Relaxed structures: P-4m2 CdZnTe2(112) [zincblende (110)] on Pmmm KAuO2(010)

2 cells of CdZnTe2(112) on 6 of KAuO2(010), with [1-10] along [100]; the film is strained by −2.6% and −3.4% in the plane and +2.9% along its normal. The learned potential PET-MAD placed the film on the substrate, for up to three pairs of terminations. DFT then relaxed up to 6 Å on each side of the interface, with the rest of the substrate held and the rest of the film rigid, and the same atoms of each slab alone.

The interface (42 Au, 20 Cd, 42 K, 84 O, 40 Te and 20 Zn atoms), relaxed in r2SCAN+rVV10:
248
Lattice="-6.0499 0 0 0 -17.4177 0 0 0 60.48" pbc="T T F"
K -6.045 -11.615 6.612
K -6.045 -5.809 6.612
K -6.045 -0.003 6.612
O -4.54 -15.838 8.131
O -1.503 -15.838 8.135
Au -3.022 -14.515 8.121
O -4.539 -13.192 8.134
O -1.505 -13.193 8.138
O -4.54 -10.032 8.131
O -1.503 -10.032 8.135
Au -3.022 -8.709 8.121
O -4.539 -7.386 8.134
O -1.505 -7.387 8.138
O -4.54 -4.226 8.131
O -1.503 -4.226 8.135
Au -3.022 -2.903 8.121
O -4.539 -1.58 8.134
O -1.505 -1.581 8.138
Au -6.046 -14.514 8.18
Au -6.046 -8.709 8.18
Au -6.046 -2.903 8.18
K -3.022 -11.611 9.783
K -3.022 -5.805 9.783
K -3.022 0.001 9.783
K -6.047 -11.611 9.966
K -6.047 -5.805 9.966
K -6.047 0.001 9.966
O -4.537 -15.842 11.666
O -1.513 -15.842 11.666
Au -3.024 -14.514 11.671
Au 0 -14.514 11.666
O -4.538 -13.186 11.665
O -1.513 -13.185 11.665
O -4.537 -10.036 11.666
O -1.513 -10.037 11.666
Au -3.024 -8.708 11.671
Au 0 -8.708 11.666
O -4.538 -7.38 11.665
O -1.513 -7.379 11.665
O -4.537 -4.23 11.666
O -1.513 -4.231 11.666
Au -3.024 -2.902 11.671
Au 0 -2.902 11.666
O -4.538 -1.574 11.665
O -1.513 -1.573 11.665
K -3.025 -11.612 13.416
K 0 -11.612 13.416
K -3.025 -5.806 13.416
K 0 -5.806 13.416
K -3.025 0 13.416
K 0 0 13.416
O -4.537 -15.85 15.176
O -1.512 -15.85 15.176
Au -3.025 -14.515 15.176
Au 0 -14.515 15.176
O -4.537 -13.179 15.176
O -1.512 -13.179 15.176
O -4.537 -10.044 15.176
O -1.512 -10.044 15.176
Au -3.025 -8.709 15.176
Au 0 -8.709 15.176
O -4.537 -7.373 15.176
O -1.512 -7.373 15.176
O -4.537 -4.238 15.176
O -1.512 -4.238 15.176
Au -3.025 -2.903 15.176
Au 0 -2.903 15.176
O -4.537 -1.568 15.176
O -1.512 -1.568 15.176
K -3.025 -11.612 16.935
K 0 -11.612 16.935
K -3.025 -5.806 16.935
K 0 -5.806 16.935
K -3.025 0 16.935
K 0 0 16.935
O -4.537 -15.85 18.695
O -1.512 -15.85 18.695
Au -3.025 -14.515 18.695
Au 0 -14.515 18.695
O -4.537 -13.179 18.695
O -1.512 -13.179 18.695
O -4.537 -10.044 18.695
O -1.512 -10.044 18.695
Au -3.025 -8.709 18.695
Au 0 -8.709 18.695
O -4.537 -7.373 18.695
O -1.512 -7.373 18.695
O -4.537 -4.238 18.695
O -1.512 -4.238 18.695
Au -3.025 -2.903 18.695
Au 0 -2.903 18.695
O -4.537 -1.568 18.695
O -1.512 -1.568 18.695
K -3.025 -11.612 20.455
K 0 -11.612 20.455
K -3.025 -5.806 20.455
K 0 -5.806 20.455
K -3.025 0 20.455
K 0 0 20.455
O -4.537 -15.85 22.214
O -1.512 -15.85 22.214
Au -3.025 -14.515 22.214
Au 0 -14.515 22.214
O -4.537 -13.179 22.214
O -1.512 -13.179 22.214
O -4.537 -10.044 22.214
O -1.512 -10.044 22.214
Au -3.025 -8.709 22.214
Au 0 -8.709 22.214
O -4.537 -7.373 22.214
O -1.512 -7.373 22.214
O -4.537 -4.238 22.214
O -1.512 -4.238 22.214
Au -3.025 -2.903 22.214
Au 0 -2.903 22.214
O -4.537 -1.568 22.214
O -1.512 -1.568 22.214
K -3.025 -11.612 23.974
K 0 -11.612 23.974
K -3.025 -5.806 23.974
K 0 -5.806 23.974
K -3.025 0 23.974
K 0 0 23.974
O -4.54 -15.844 25.717
O -1.513 -15.844 25.734
Au -3.027 -14.517 25.728
Au -0.002 -14.517 25.732
O -4.54 -13.188 25.726
O -1.513 -13.188 25.744
O -4.54 -10.038 25.713
O -1.512 -10.039 25.738
Au -3.026 -8.71 25.728
Au -0.001 -8.71 25.733
O -4.539 -7.38 25.721
O -1.512 -7.38 25.745
O -4.54 -4.232 25.732
Au -3.026 -2.902 25.731
Au -0.001 -2.902 25.736
O -4.54 -1.575 25.71
O -1.513 -1.574 25.734
O -1.512 -4.231 25.756
K -3.032 -17.415 27.406
K -3.033 -11.621 27.403
K -3.028 -5.805 27.405
K -0.014 -17.413 27.607
K -0.015 -11.628 27.613
K -0.004 -5.799 27.624
O -4.512 -10.025 29.146
O -4.509 -1.594 29.146
O -4.552 -15.835 29.194
Au -3.045 -14.515 29.236
O -4.556 -13.197 29.238
Au -6.029 -8.71 29.221
Au -3.003 -8.711 29.187
O -4.511 -7.394 29.178
O -4.512 -4.228 29.238
Au -6.028 -2.909 29.247
Au -3.002 -2.91 29.225
O -1.54 -15.838 29.283
Au -0.022 -14.517 29.259
O -1.537 -13.195 29.333
O -1.498 -10.031 29.26
O -1.494 -7.395 29.284
O -1.499 -1.587 29.262
O -1.492 -4.224 29.358
K -3.116 -11.586 30.714
K -3.031 -5.841 30.709
K -3.099 -0.005 30.735
Te -6.032 -10.394 32.437
Te -5.95 -1.607 32.466
Te -5.605 -14.947 32.709
Te -5.84 -6.237 32.693
Cd -1.084 -3.902 33.32
Cd -0.979 -12.753 33.439
Zn -1.116 -8.314 33.399
Zn -0.911 -16.938 33.561
Cd -4.726 -10.512 34.916
Cd -4.671 -1.767 34.95
Zn -4.63 -6.125 35.023
Te -2.952 -16.962 35.124
Zn -4.514 -14.841 35.086
Te -3.06 -8.255 35.079
Te -2.995 -12.709 35.3
Te -3.035 -4.028 35.26
Te -5.993 -14.79 37.308
Te -6.021 -6.096 37.3
Zn -1.518 -3.982 37.441
Cd -1.508 -17.078 37.508
Zn -1.488 -12.672 37.473
Te -5.958 -10.591 37.484
Cd -1.573 -8.368 37.451
Te -5.953 -1.912 37.487
Te -2.992 -12.644 39.623
Te -2.992 -3.935 39.623
Cd -4.6 -14.901 39.729
Zn -4.547 -10.547 39.731
Cd -4.6 -6.192 39.729
Zn -4.547 -1.838 39.731
Te -2.993 -17.16 39.838
Te -2.993 -8.451 39.838
Te -6.017 -10.506 41.923
Te -6.017 -1.797 41.923
Zn -1.522 -17.118 42.031
Cd -1.575 -12.763 42.029
Zn -1.522 -8.41 42.031
Cd -1.575 -4.054 42.029
Te -6.018 -15.023 42.138
Te -6.018 -6.314 42.138
Te -2.992 -17.078 44.223
Te -2.992 -8.369 44.223
Zn -4.547 -14.981 44.331
Cd -4.6 -10.626 44.329
Zn -4.547 -6.272 44.331
Cd -4.6 -1.917 44.329
Te -2.993 -12.885 44.438
Te -2.993 -4.176 44.438
Te -6.017 -14.94 46.523
Te -6.017 -6.231 46.523
Cd -1.575 -17.197 46.629
Zn -1.522 -12.843 46.631
Cd -1.575 -8.488 46.629
Zn -1.522 -4.134 46.631
Te -6.018 -10.747 46.738
Te -6.018 -2.038 46.738
Te -2.992 -12.802 48.823
Te -2.992 -4.093 48.823
Cd -4.6 -15.059 48.929
Zn -4.547 -10.706 48.931
Cd -4.6 -6.35 48.929
Zn -4.547 -1.997 48.931
Te -2.988 -17.314 49.063
Te -2.988 -8.605 49.063
Te -0.037 -10.676 51.055
Te -0.037 -1.967 51.055
Zn -1.561 -17.265 51.314
Te -0.002 -15.153 51.292
Cd -1.69 -12.921 51.347
Zn -1.561 -8.556 51.314
Te -0.002 -6.444 51.292
Cd -1.69 -4.212 51.347
Zn -4.093 -15.143 52.966
Cd -4.134 -10.727 52.976
Zn -4.093 -6.435 52.966
Cd -4.134 -2.019 52.976
Te -2.715 -17.191 53.666
Te -2.715 -8.482 53.666
Te -2.946 -13.037 53.857
Te -2.946 -4.328 53.857

The strained slab of P-4m2 CdZnTe2(112) [zincblende (110)] alone (20 Cd, 40 Te and 20 Zn atoms), relaxed in r2SCAN+rVV10:
80
Lattice="-6.0499 0 0 0 -17.4177 0 0 0 34.56" pbc="T T F"
Te -5.978 -10.372 6.594
Te -5.975 -1.663 6.596
Te -5.712 -14.928 6.821
Te -5.712 -6.22 6.82
Zn -1.047 -16.972 7.521
Cd -1.088 -12.685 7.515
Zn -1.047 -8.263 7.522
Cd -1.087 -3.975 7.513
Cd -4.658 -10.482 9.062
Cd -4.659 -1.773 9.068
Te -2.995 -16.953 9.208
Zn -4.566 -14.846 9.176
Te -2.995 -8.243 9.209
Zn -4.565 -6.136 9.175
Te -3.036 -12.733 9.438
Te -3.035 -4.024 9.438
Te -6.019 -14.82 11.413
Te -6.018 -6.111 11.412
Cd -1.558 -17.092 11.592
Zn -1.504 -12.703 11.588
Te -5.973 -10.621 11.597
Cd -1.556 -8.384 11.593
Zn -1.504 -3.994 11.588
Te -5.974 -1.911 11.599
Te -3.01 -12.681 13.732
Te -3.01 -3.972 13.732
Cd -4.617 -14.937 13.838
Zn -4.564 -10.584 13.84
Cd -4.617 -6.228 13.838
Zn -4.564 -1.875 13.84
Te -3.01 -17.197 13.947
Te -3.01 -8.488 13.947
Te -6.035 -10.543 16.032
Te -6.035 -1.834 16.032
Zn -1.539 -17.155 16.14
Cd -1.592 -12.8 16.138
Zn -1.539 -8.446 16.14
Cd -1.592 -4.091 16.138
Te -6.035 -15.059 16.247
Te -6.035 -6.35 16.247
Te -3.01 -17.114 18.332
Te -3.01 -8.405 18.332
Zn -4.564 -15.017 18.44
Cd -4.617 -10.662 18.438
Zn -4.564 -6.309 18.44
Cd -4.617 -1.953 18.438
Te -3.01 -12.922 18.547
Te -3.01 -4.213 18.547
Te -6.035 -14.976 20.632
Te -6.035 -6.268 20.632
Cd -1.592 -17.233 20.738
Zn -1.539 -12.88 20.74
Cd -1.592 -8.524 20.738
Zn -1.539 -4.171 20.74
Te -6.035 -10.784 20.847
Te -6.035 -2.075 20.847
Te -3.01 -12.839 22.932
Te -3.01 -4.13 22.932
Cd -4.617 -15.096 23.038
Zn -4.564 -10.742 23.04
Cd -4.617 -6.387 23.038
Zn -4.564 -2.033 23.04
Te -3.005 -17.35 23.172
Te -3.005 -8.642 23.172
Te -0.055 -10.712 25.165
Te -0.055 -2.003 25.165
Zn -1.578 -17.302 25.423
Te -0.019 -15.189 25.401
Zn -1.578 -8.593 25.423
Te -0.019 -6.481 25.401
Cd -1.708 -12.957 25.457
Cd -1.708 -4.248 25.457
Zn -4.11 -15.18 27.075
Cd -4.151 -10.764 27.085
Zn -4.11 -6.471 27.075
Cd -4.151 -2.055 27.085
Te -2.732 -17.227 27.775
Te -2.732 -8.519 27.775
Te -2.963 -13.073 27.966
Te -2.963 -4.364 27.966
